Relaxed point defects in AgHgPO4 (Fdd2)

Each is one defect in a periodic cell, named by the atoms that it adds and removes. Nearby atoms may have rearranged, and its site needn't be the most stable one. Unless it was free, the lattice is the bulk crystal's, which may come from another functional.

Si in place of one P atom (Ag8Hg8O32P7Si, atomic moments summing to 1 μB), loosely relaxed in r2SCAN:
56
Lattice="5.8692 5.8943 5.5429 -5.8692 5.8943 5.5429 5.8692 -5.8943 5.5429" pbc="T T T"
Ag 1.445 2.971 2.833
O 1.905 0.849 3.1
O 3.627 3.81 4.027
O -2.273 3.885 3.986
O -0.705 2.027 4.055
P 4.451 2.913 4.994
P -1.532 2.953 4.995
Ag 2.942 -0.083 5.576
Ag -0.021 5.841 5.562
O 3.555 2 5.823
O -0.633 3.773 5.928
O 5.299 3.781 5.933
O 2.342 -2.172 5.991
O 5.073 -0.941 6.819
O 0.937 0.928 6.771
O 6.642 0.934 6.803
O 2.178 4.94 6.76
O -3.729 4.982 6.806
O 3.816 6.761 6.753
O -2.154 6.839 6.858
Hg 1.53 2.926 7.035
Hg 4.483 -2.999 7.122
Hg 7.322 2.963 7.17
P 2.961 5.886 7.729
Si 0 0.024 7.79
P 5.859 0.005 7.78
P -2.987 5.922 7.806
Ag -1.482 3.02 8.333
Ag 4.435 2.974 8.357
O 2.007 6.787 8.514
O 4.913 0.838 8.65
O 6.813 -0.804 8.668
O -2.076 5.099 8.735
O 3.841 5.077 8.681
O 0.883 -0.861 8.852
O 2.306 2.086 9.568
O 8.159 2.059 9.574
O 0.643 3.89 9.55
O 6.557 3.887 9.61
O -0.517 7.957 9.58
Hg 8.886 0.007 9.8
Hg 2.929 0.033 9.882
Hg 0.085 5.919 9.872
Hg 5.843 5.898 10.031
P 1.452 2.97 10.523
P 7.321 2.919 10.563
Ag 2.951 5.886 11.17
O 6.372 2.043 11.375
O 0.521 2.08 11.352
O 2.324 3.813 11.449
O 3.352 8.021 11.366
O 5.081 4.915 12.285
Hg 4.389 2.957 12.608
Ag 7.366 3.023 13.877
O 4.856 6.849 14.192
Ag 5.875 5.855 16.527

Si in place of one P atom (Ag20Hg20O80P19Si, charge -1), relaxed in r2SCAN:
140
Lattice="-2.9346 5.8943 11.0858 -2.9346 5.8943 -11.0858 -11.7383 -5.8943 -5.5429" pbc="T T T"
O -12.707 0.812 -13.494
O -15.374 2.026 -12.624
O -9.458 2.019 -12.623
P -10.245 2.94 -11.637
Ag -11.775 0 -10.993
Ag -2.936 5.893 -11.046
O -12.213 -2.152 -10.811
O -11.166 2.111 -10.752
O -9.295 3.767 -10.769
O -13.854 0.979 -9.89
O -8.02 0.929 -9.834
O -6.634 4.957 -9.8
Hg -13.235 2.948 -9.545
Hg -7.332 2.941 -9.474
P -8.804 -0.007 -8.861
P -5.848 5.895 -8.83
Ag -10.292 2.936 -8.285
Ag -4.374 2.964 -8.256
Ag -16.125 2.955 -8.245
O -9.751 0.807 -7.979
O -10.787 5.075 -7.985
O -4.896 5.085 -7.95
O -6.798 6.719 -7.96
O -13.668 -0.873 -7.909
O -11.001 -2.027 -7.078
O -6.564 2.021 -7.06
O -8.157 3.87 -7.075
O -2.237 3.87 -7.082
O -12.375 2.069 -7.031
O -13.981 3.904 -7.029
Hg -11.795 -0.013 -6.782
Hg -8.791 5.896 -6.722
Hg -2.934 5.896 -6.583
P -10.247 -2.955 -6.088
P -7.366 2.949 -6.092
P -13.189 2.97 -6.062
Ag -14.67 0.001 -5.6
Ag -8.831 -0.007 -5.523
Ag -11.733 5.914 -5.492
Ag -5.837 5.892 -5.452
O -5.394 8.044 -5.264
O -11.201 -3.774 -5.217
O -9.305 -2.136 -5.204
O -14.127 2.133 -5.19
O -8.309 2.113 -5.225
O -2.359 2.087 -5.249
O -12.262 3.805 -5.171
O -6.445 3.781 -5.208
O -12.517 -0.93 -4.312
O -6.651 -0.917 -4.306
O -10.936 0.927 -4.313
O -5.078 0.949 -4.285
O -3.759 4.919 -4.344
O -15.471 4.968 -4.271
O -9.582 4.96 -4.287
O -13.903 6.834 -4.258
O -8.021 6.83 -4.293
Hg -13.207 -2.94 -3.967
Hg -10.27 2.944 -3.953
Hg -4.375 2.949 -4.004
Hg -7.339 -2.934 -3.94
Hg -7.312 8.837 -3.935
P -11.723 -0.003 -3.341
P -5.871 0.01 -3.321
P -14.69 5.896 -3.288
P -8.8 5.897 -3.314
Si -2.934 5.895 -3.293
Ag -10.302 -2.965 -2.716
Ag -13.196 2.949 -2.738
Ag -1.48 2.936 -2.703
Ag -7.332 2.954 -2.739
Ag -10.264 8.843 -2.739
O -10.776 -0.831 -2.468
O -12.654 0.822 -2.454
O -4.934 -0.822 -2.448
O -6.822 0.824 -2.443
O -13.741 5.071 -2.42
O -7.853 5.083 -2.432
O -9.751 6.715 -2.44
O -3.934 6.767 -2.358
O -15.331 2.004 -1.578
O -8.11 -2.021 -1.516
O -9.489 2.011 -1.516
O -3.63 1.991 -1.492
O -5.239 3.825 -1.489
O -11.057 3.878 -1.52
O -6.61 7.92 -1.536
O -8.162 9.789 -1.501
Hg -8.805 -0.006 -1.186
Hg -2.943 0.002 -1.161
Hg -11.75 5.89 -1.176
Hg -5.811 5.909 -1.239
P -16.114 2.931 -0.587
P -10.274 2.946 -0.544
P -4.419 2.926 -0.524
P -7.363 8.846 -0.543
Ag -11.747 0.019 0.026
Ag -5.863 -0.015 0.047
Ag -8.788 5.894 0.02
O -12.316 -2.085 0.293
O -11.22 2.129 0.337
O -9.331 3.771 0.332
O -3.48 3.763 0.346
O -8.302 8.026 0.343
O -6.407 9.665 0.327
O -5.343 2.091 0.371
O -13.881 0.927 1.241
O -8.028 0.921 1.237
O -12.519 4.954 1.248
O -6.678 4.964 1.228
O -5.093 6.821 1.226
O -9.6 -0.944 1.263
O -2.134 0.93 1.272
Hg -13.23 2.949 1.607
Hg -7.341 2.943 1.579
Hg -4.401 8.834 1.574
P -8.804 -0.006 2.227
P -5.886 5.894 2.199
Ag -10.265 2.946 2.806
Ag -4.413 2.944 2.804
O -13.732 -0.83 3.09
O -9.739 0.826 3.102
O -10.788 5.068 3.1
O -4.953 5.07 3.084
O -6.829 6.724 3.074
O -12.384 1.998 4.037
O -6.557 2.015 4.021
O -8.12 3.887 4.022
O -2.283 3.889 3.968
Hg -2.936 5.895 4.321
Hg -11.732 -0.001 4.383
Hg -8.804 5.903 4.358
P -7.336 2.953 4.995
P -1.497 2.964 4.957
Ag -5.857 5.877 5.568
O -8.284 2.136 5.874
O -6.388 3.768 5.874
O -3.726 4.965 6.785
P -2.934 5.893 7.757
O -3.874 6.721 8.635

Cu in place of one Hg atom (Ag8CuHg7O32P8, charge -1), loosely relaxed in r2SCAN:
56
Lattice="5.8692 5.8943 5.5429 -5.8692 5.8943 5.5429 5.8692 -5.8943 5.5429" pbc="T T T"
Ag 0.001 0.001 0.119
Ag 1.428 2.912 2.882
O 1.953 0.773 3.081
O -2.156 3.797 3.955
O -0.633 1.853 4.066
O 3.582 3.899 4.079
P -1.387 2.856 4.959
P 4.374 2.954 5.033
Ag 2.734 0.032 5.513
Ag -0.002 5.893 5.565
O -0.438 3.727 5.797
O 2.38 -2.137 5.878
O 3.442 2.117 5.908
O 5.341 3.76 5.904
O -3.671 4.95 6.749
O 3.657 6.841 6.74
O 5.077 -0.926 6.769
O 6.649 0.927 6.767
O 2.133 4.955 6.8
O -2.146 6.836 6.79
O 0.815 0.916 6.93
Hg 4.371 -2.946 7.132
Hg 7.357 2.946 7.135
Hg 1.468 2.941 7.167
P 5.865 -0.001 7.744
P -2.929 5.891 7.756
P 2.927 5.899 7.757
Ag -1.455 2.949 8.326
Ag 1.451 8.838 8.325
Ag 4.433 2.978 8.418
O 6.816 -0.822 8.62
O 4.92 0.819 8.627
O -1.969 5.068 8.62
O 3.925 5.121 8.609
O 1.979 6.721 8.634
O 0.923 -0.85 8.759
O 8.007 2.101 9.497
O 2.272 1.996 9.614
O 0.706 3.872 9.589
O 6.481 4.037 9.619
Cu 5.858 5.891 9.586
O -0.72 7.919 9.582
Hg 2.97 -0.066 9.904
Hg 8.758 0.068 9.904
Hg -0.004 5.899 9.943
P 7.246 3.041 10.508
P 1.488 2.942 10.574
Ag 3.125 5.869 11.059
O 6.305 2.164 11.352
O 2.427 3.78 11.439
O 3.485 8.035 11.425
O 0.53 2.137 11.455
O 5.042 4.98 12.475
Hg 4.393 2.956 12.711
P 5.865 5.893 13.414
O 4.942 6.744 14.304

Cu in place of one Hg atom (Ag8CuHg7O32P8, charge +1, atomic moments summing to 1.9 μB), loosely relaxed in r2SCAN:
56
Lattice="5.8692 5.8943 5.5429 -5.8692 5.8943 5.5429 5.8692 -5.8943 5.5429" pbc="T T T"
Ag 1.482 2.934 2.874
O 1.733 0.698 3.151
O -0.579 1.905 3.987
O -2.167 3.808 4
O 3.601 3.897 4.069
P -1.351 2.855 4.95
P 4.379 2.941 5.032
Ag 2.801 -0.043 5.619
Ag 0.02 5.862 5.6
O 3.425 2.042 5.822
O -0.392 3.716 5.796
O 2.196 -2.116 5.979
O 5.242 3.762 6.005
O 5.089 -0.926 6.736
O 6.704 0.892 6.738
O -3.704 4.897 6.832
O 3.823 6.834 6.783
O 0.925 0.878 6.942
O 2.295 4.937 6.911
O -2.261 6.842 6.985
Hg 4.459 -2.93 7.056
Hg 7.401 2.877 7.095
Hg 1.52 2.934 7.174
P 5.877 -0.002 7.725
P 0.001 0.018 7.85
P 3.032 5.962 7.81
P -3.041 5.849 7.876
Ag -1.455 3.023 8.352
Ag 4.423 3.009 8.368
O 6.802 -0.815 8.632
O 4.922 0.851 8.555
O 2.059 6.813 8.621
O 0.84 -0.824 8.845
O -2.123 5.082 8.837
O 4.023 5.23 8.763
Cu 5.837 5.901 9.342
O 2.409 2.035 9.643
O 8.052 2.125 9.56
O 0.775 3.877 9.582
O 6.464 4.029 9.551
O -0.615 7.962 9.615
Hg 3.062 -0.027 9.916
Hg 8.776 0.068 9.867
Hg 0.09 5.917 9.889
P 7.178 3.029 10.502
P 1.534 2.931 10.578
Ag 0.04 11.721 11.104
Ag 3.088 5.837 11.209
O 6.18 2.134 11.254
O 0.567 2.056 11.378
O 3.58 7.953 11.407
O 2.393 3.776 11.529
O 5.107 4.976 12.42
Hg 4.419 2.951 12.745
Ag 7.379 3.031 13.87
O 4.906 6.8 14.191

Cu in place of one Hg atom (Ag8CuHg7O32P8, charge -3), loosely relaxed in r2SCAN:
56
Lattice="5.8692 5.8943 5.5429 -5.8692 5.8943 5.5429 5.8692 -5.8943 5.5429" pbc="T T T"
Ag 1.329 2.843 2.959
O 2.216 0.864 3.07
O 3.801 3.645 3.735
O -2.239 3.789 4.047
O -0.739 1.884 4.287
P 4.505 2.84 4.833
P -1.498 2.923 5.122
Ag 2.754 0.086 5.317
O 5.516 3.74 5.594
O 2.425 -2.121 5.66
O 3.552 2.191 5.826
O -0.541 3.793 5.933
O 4.876 -1.004 6.704
O -3.722 5.088 6.689
O -1.963 6.788 6.712
O 6.599 0.728 6.762
O 1.038 0.99 6.783
Hg 7.057 3.034 7.113
O 1.97 5.059 7.086
O 3.806 6.751 7.137
Hg 4.217 -2.97 7.165
Hg 1.489 3.003 7.176
P 5.709 -0.111 7.697
P -2.827 5.902 7.665
P 0.231 0.067 7.754
P 2.897 5.869 8.038
Ag -1.64 2.774 8.445
Ag 1.403 8.765 8.368
O 1.194 -0.884 8.476
O 4.762 0.79 8.502
Ag 4.383 2.909 8.453
O -1.93 4.966 8.483
O 6.491 -1.003 8.647
O -0.486 0.945 8.764
O 3.749 4.924 8.867
O 2.047 6.763 8.938
O 7.707 2.404 9.15
O -0.552 7.678 9.568
O 2.351 1.964 9.742
O 0.727 3.747 9.668
O 6.249 4.254 9.761
Hg 8.772 0.123 9.941
Hg 2.953 -0.092 9.985
Hg -0.05 5.679 9.958
Cu 5.601 5.981 9.977
P 7.146 3.183 10.379
P 1.53 2.88 10.687
Ag 6.069 0.003 10.974
Ag 11.43 0.088 11.05
O 6.325 2.235 11.281
Ag 3.004 5.937 11.328
O 2.452 3.758 11.534
O 0.59 2.098 11.594
O 3.344 8.153 11.596
O 5.147 5.153 12.399
Hg 4.486 3.004 12.648

Cu in place of one Hg atom (Ag8CuHg7O32P8, atomic moments summing to 1 μB), loosely relaxed in r2SCAN:
56
Lattice="5.8692 5.8943 5.5429 -5.8692 5.8943 5.5429 5.8692 -5.8943 5.5429" pbc="T T T"
Ag 1.499 2.926 2.869
O 1.781 0.674 3.126
O -0.569 1.887 3.981
O -2.148 3.792 3.954
O 3.571 3.9 4.096
P -1.344 2.854 4.927
P 4.372 2.954 5.048
Ag -0.003 5.884 5.572
Ag 5.874 5.879 5.598
Ag 2.823 0.007 5.651
O -0.388 3.725 5.76
O 2.264 -2.112 5.871
O 3.437 2.109 5.911
O 5.32 3.768 5.931
O 5.095 -0.934 6.765
O 6.647 0.921 6.766
O -3.69 4.906 6.773
O 3.69 6.876 6.755
O 0.807 0.929 6.877
O 2.247 4.934 6.926
O -2.253 6.854 6.925
Hg 4.368 -2.911 7.07
Hg 7.383 2.896 7.075
Hg 1.476 2.933 7.193
P -0.002 0.008 7.827
P 5.864 -0.001 7.756
P -3.009 5.843 7.821
P 3.002 5.955 7.813
Ag -1.452 2.965 8.345
Ag 1.47 8.855 8.338
Ag 4.377 2.98 8.404
O 6.816 -0.806 8.64
O 4.896 0.813 8.613
O 0.929 -0.823 8.731
O -2.062 5.056 8.722
O 4.072 5.232 8.674
O 2.05 6.75 8.7
Cu 5.865 5.897 9.345
O 8.01 2.108 9.492
O 6.436 4.017 9.525
O 2.308 2.007 9.64
O 0.72 3.876 9.609
O -0.708 7.927 9.598
Hg 2.977 -0.064 9.897
Hg 8.772 0.079 9.889
Hg 0.009 5.905 9.936
P 7.194 3.034 10.467
P 1.49 2.933 10.596
Ag 3.045 5.854 11.196
O 6.22 2.154 11.269
O 0.525 2.106 11.448
O 3.573 7.979 11.387
O 2.407 3.765 11.493
O 5.08 4.964 12.419
Hg 4.414 2.951 12.742
O 4.916 6.741 14.243

Al in place of one P atom (Ag8AlHg8O32P7, charge -2), loosely relaxed in r2SCAN:
56
Lattice="5.8692 5.8943 5.5429 -5.8692 5.8943 5.5429 5.8692 -5.8943 5.5429" pbc="T T T"
Ag 1.45 2.936 2.831
O 1.978 0.801 3.122
O -2.068 3.94 3.868
O -0.615 2.016 4.052
O 3.512 3.707 4.16
Hg 0.005 0.001 4.625
P -1.449 2.997 4.927
P 4.442 2.86 5.061
Ag 0.004 5.89 5.567
O 2.528 -2.229 5.696
Ag 2.882 -0.071 5.662
O 5.374 3.746 5.89
O -0.584 3.8 5.896
O 3.645 1.959 5.998
O 0.902 1.005 6.706
O 5.096 -0.936 6.828
O 6.642 0.936 6.822
O 2.175 4.919 6.798
O -3.732 5.008 6.755
O 3.729 6.781 6.751
O -2.18 6.871 6.79
Hg 1.505 2.936 7.035
Hg 4.379 -2.975 7.149
Hg 7.361 2.973 7.149
Al 0.001 0 7.847
P 5.87 0.001 7.8
P -2.953 5.915 7.754
P 2.953 5.877 7.755
Ag -1.502 2.972 8.395
Ag 4.422 2.962 8.375
Ag 1.509 8.823 8.4
O -1.976 5.082 8.58
O 1.982 6.713 8.583
O 6.827 -0.809 8.682
O 4.917 0.813 8.684
O 3.895 5.099 8.664
O 1.057 -0.948 8.855
O 7.937 1.959 9.407
O 0.616 3.909 9.588
O 6.479 3.877 9.604
O -0.628 7.883 9.582
O 2.345 2.189 9.695
Hg 2.829 0.027 9.796
Hg 8.916 -0.02 9.79
Hg 0.003 5.897 9.927
P 7.319 2.895 10.473
P 1.421 3.036 10.603
Ag 0.002 0 11.002
Ag 2.994 5.962 11.203
O 3.342 8.122 11.238
O 0.495 2.147 11.437
O 6.458 2.086 11.441
O 2.225 3.934 11.537
O 4.965 4.888 12.256
Hg 4.37 2.96 12.574
O 4.818 6.848 14.397

Al in place of one P atom (Ag8AlHg8O32P7), loosely relaxed in r2SCAN:
56
Lattice="5.8692 5.8943 5.5429 -5.8692 5.8943 5.5429 5.8692 -5.8943 5.5429" pbc="T T T"
Ag 1.447 2.975 2.859
O 1.862 0.855 3.09
O 3.658 3.758 4.004
O -2.297 3.907 4.042
O -0.75 2.044 4.1
P -1.591 2.948 5.046
P 4.526 2.903 4.972
Ag 2.956 -0.116 5.581
Ag -0.064 5.79 5.598
O 3.685 1.936 5.789
O 5.306 3.817 5.932
O -0.717 3.745 6.034
O 2.259 -2.173 6.092
O 1.071 0.949 6.647
O 2.2 4.943 6.724
O 3.888 6.73 6.706
O -3.675 4.992 6.814
O 5.052 -0.952 6.871
O 6.616 0.941 6.868
Hg 1.607 2.92 6.92
O -2.089 6.838 6.947
Hg 4.534 -3.039 7.176
Hg 7.239 3.012 7.188
Al 0.039 0.028 7.739
P 3.013 5.879 7.682
P 5.825 0.007 7.825
P -2.99 5.932 7.844
Ag 4.407 2.948 8.407
Ag -1.508 3.036 8.37
O 2.073 6.806 8.46
O 3.872 5.059 8.641
O 6.781 -0.806 8.724
O 4.872 0.823 8.7
O -0.942 1.052 8.78
O -2.128 5.104 8.829
O 2.288 2.112 9.594
O 8.291 2.105 9.638
O 0.585 3.888 9.571
O 6.635 3.882 9.579
O -0.374 7.992 9.583
Hg 8.866 -0.022 9.689
Hg 2.873 0.051 9.936
Hg 0.153 5.946 9.864
Hg 5.82 5.888 10.076
P 1.406 2.974 10.544
P 7.342 2.911 10.569
Ag 2.906 5.892 11.211
O 6.361 1.99 11.279
O 0.501 2.067 11.374
O 3.262 8.022 11.387
O 2.254 3.842 11.473
O 4.979 4.915 12.175
Hg 4.394 2.977 12.527
Ag 7.425 3.037 13.877
O 6.759 4.945 14.491
Ag 5.736 5.863 16.254

Al in place of one P atom (Ag8AlHg8O32P7, charge -1, atomic moments summing to 1 μB), loosely relaxed in r2SCAN:
56
Lattice="5.8692 5.8943 5.5429 -5.8692 5.8943 5.5429 5.8692 -5.8943 5.5429" pbc="T T T"
Ag 1.426 2.956 2.853
O 1.872 0.833 3.108
O -2.193 3.902 3.905
O -0.686 2.012 4.073
O 3.595 3.706 4.089
P 4.498 2.865 5.026
P -1.541 2.96 4.958
Ag 2.924 -0.125 5.607
Ag -0.066 5.824 5.589
O 3.686 1.909 5.884
O -0.685 3.763 5.942
O 5.328 3.773 5.946
O 2.348 -2.242 5.974
O 1.001 0.989 6.71
O 2.205 4.941 6.72
O 3.862 6.742 6.729
O 5.102 -0.951 6.831
O 6.66 0.932 6.835
O -3.728 5 6.792
O -2.183 6.871 6.868
Hg 1.575 2.937 6.95
Hg 4.492 -3.009 7.118
Hg 7.329 2.979 7.204
P 2.982 5.886 7.699
Al 0.025 0.047 7.837
P 5.87 0 7.797
P -3.006 5.936 7.808
Ag -1.514 3.035 8.371
Ag 4.436 2.969 8.366
O 2.011 6.795 8.449
O 6.82 -0.811 8.694
O 4.916 0.821 8.667
O -2.076 5.124 8.721
O 3.838 5.083 8.671
O 0.96 -0.892 9.008
O 8.075 2.032 9.528
O 2.344 2.152 9.611
O 0.623 3.9 9.557
O 6.53 3.886 9.626
O -0.445 7.956 9.592
Hg 8.915 -0.03 9.704
Hg 2.924 0.049 9.885
Hg 0.11 5.928 9.869
Hg 5.842 5.891 10.166
P 1.439 2.999 10.543
P 7.288 2.887 10.551
Ag 2.966 5.914 11.203
O 3.266 8.064 11.268
O 6.338 2.019 11.366
O 0.523 2.088 11.362
O 2.254 3.877 11.488
O 5.005 4.897 12.271
Hg 4.367 2.972 12.585
Ag 7.404 3.046 13.904
O 4.837 6.921 14.36
Ag 5.813 5.856 16.452

C in place of one P atom (Ag8CHg8O32P7, charge -1), loosely relaxed in r2SCAN:
56
Lattice="5.8692 5.8943 5.5429 -5.8692 5.8943 5.5429 5.8692 -5.8943 5.5429" pbc="T T T"
Ag 0.068 0.042 0.107
Ag 1.508 2.875 2.894
O 2.07 0.791 3.18
O -0.891 2.208 3.852
O -2.576 3.968 3.975
O 3.541 3.812 4.257
Hg -0.02 0.129 4.67
P -1.638 3.096 4.88
P 4.502 2.931 5.099
Ag 2.971 0.018 5.71
O -0.696 3.972 5.69
O 2.515 -2.145 5.849
O 5.521 3.804 5.829
O 3.764 2.06 6.108
O 0.866 0.975 6.45
O 5.145 -0.971 6.803
O 6.717 0.89 6.8
Hg 1.434 2.889 6.798
O -3.746 4.974 6.826
O -2.127 6.788 6.813
O 3.697 6.755 6.771
O 2.179 4.871 6.894
Hg 4.429 -2.999 7.11
Hg 7.33 2.943 7.196
P 5.94 -0.048 7.772
P -2.913 5.849 7.8
P 2.976 5.84 7.822
Ag -1.294 2.813 8.137
Ag 4.51 2.929 8.429
O 6.915 -0.888 8.608
O -1.957 4.97 8.605
O 5.017 0.753 8.689
O 3.999 5.097 8.686
O 2.029 6.666 8.689
O 8.135 2.043 9.517
O 2.276 2.077 9.525
O 0.609 3.859 9.557
O 6.583 3.942 9.6
O -0.668 7.916 9.576
Hg 2.735 0.07 9.761
Hg -0.063 5.873 9.895
Hg 8.73 -0.009 10.013
P 1.473 2.992 10.51
P 7.386 2.989 10.516
Ag 5.883 0.107 11.101
Ag 3.009 5.97 11.16
O 2.429 3.846 11.332
O 0.596 2.146 11.438
O 6.449 2.171 11.421
O 3.406 8.118 11.382
Hg 4.329 2.893 12.706
O 4.734 4.968 12.754
Ag 7.256 2.881 13.775
C 5.41 5.502 13.752
O 6.456 4.936 14.202
O 4.921 6.544 14.31

C in place of one P atom (Ag8CHg8O32P7, charge +1), loosely relaxed in r2SCAN:
56
Lattice="5.8692 5.8943 5.5429 -5.8692 5.8943 5.5429 5.8692 -5.8943 5.5429" pbc="T T T"
Ag 1.453 2.959 2.859
O 1.973 0.834 3.175
O -0.791 2.041 4.032
O 3.58 3.85 4.042
O -2.409 3.886 4.061
Hg 0.024 0.018 4.518
P -1.591 2.946 5.012
P 4.407 2.946 5.026
Ag 2.977 -0.097 5.636
Ag -0.009 5.82 5.625
O 3.494 2.034 5.843
O -0.661 3.76 5.929
O 2.331 -2.177 6.039
O 5.247 3.842 5.952
O 5.055 -0.949 6.82
O 0.885 0.752 6.832
O 6.661 0.93 6.826
O -3.666 5.036 6.796
O 3.764 6.715 6.759
O 2.135 4.87 6.872
O -2.07 6.896 6.948
Hg 4.539 -3.06 7.135
Hg 7.26 3.03 7.113
Hg 1.48 2.81 7.16
C 0.028 0.009 7.68
P 5.829 0.015 7.78
P -2.923 5.931 7.838
P 2.918 5.884 7.775
Ag -1.399 2.919 8.234
Ag 4.429 3.035 8.409
O -0.713 0.846 8.48
O 1.946 6.822 8.516
O 4.869 0.877 8.604
O 6.733 -0.811 8.713
O -2.021 5.046 8.734
O 3.793 5.125 8.788
O 6.697 3.881 9.536
O 2.344 2.073 9.626
O 8.344 2.058 9.617
O 0.668 3.862 9.616
O -0.551 8.004 9.615
Hg 8.811 -0.02 9.854
Hg 2.978 0.058 9.948
Hg 0.058 5.93 9.852
P 7.394 2.909 10.53
P 1.467 2.942 10.592
Ag 2.896 5.873 11.18
O 6.384 2.029 11.259
O 0.535 2.024 11.387
O 3.342 7.996 11.434
O 2.337 3.781 11.539
O 5.113 5.119 12.337
Hg 4.494 3.063 12.673
Ag 7.327 3.076 13.761
O 6.59 5.079 14.106
Ag 5.843 5.844 16.126

C in place of one P atom (Ag8CHg8O32P7, atomic moments summing to 1 μB), loosely relaxed in r2SCAN:
56
Lattice="5.8692 5.8943 5.5429 -5.8692 5.8943 5.5429 5.8692 -5.8943 5.5429" pbc="T T T"
Ag 1.433 2.922 2.88
O 2.008 0.806 3.203
O -0.818 2.015 4.011
O -2.408 3.875 4.022
O 3.568 3.845 4.065
Hg 0.002 0.005 4.56
P 4.396 2.946 5.046
P -1.572 2.964 4.987
Ag 2.977 -0.047 5.632
Ag 0.003 5.879 5.644
O -0.598 3.79 5.829
O 3.482 2.085 5.915
O 5.292 3.836 5.913
O 2.455 -2.178 5.952
O 5.086 -0.953 6.824
O 0.804 0.785 6.827
O 6.642 0.955 6.818
O -3.708 5.061 6.772
O 3.72 6.723 6.758
O 2.127 4.859 6.892
O -2.12 6.926 6.901
Hg 4.5 -3.049 7.129
Hg 7.248 3.045 7.13
Hg 1.426 2.82 7.164
C 0.003 0.001 7.703
P 5.864 0.004 7.782
P -2.923 5.933 7.806
P 2.922 5.862 7.792
Ag -1.415 2.88 8.226
Ag 4.443 2.99 8.423
O -0.756 0.804 8.523
O -1.972 5.033 8.617
O 1.964 6.772 8.582
O 6.814 -0.818 8.661
O 4.912 0.832 8.652
O 3.851 5.104 8.749
O 8.284 2.033 9.565
O 2.305 2.054 9.609
O 0.645 3.848 9.625
O 6.688 3.887 9.554
O -0.628 7.956 9.619
Hg 2.945 0.035 9.895
Hg 8.812 -0.021 9.873
Hg 0.013 5.903 9.876
P 7.426 2.924 10.529
P 1.474 2.947 10.593
Ag 2.897 5.92 11.184
O 6.439 2.083 11.337
O 0.564 2.054 11.442
O 2.385 3.793 11.48
O 3.377 8.057 11.464
O 5.09 5.101 12.365
Hg 4.465 3.067 12.701
Ag 7.302 3.035 13.77
O 6.622 5.098 14.087
Ag 5.871 5.886 16.195
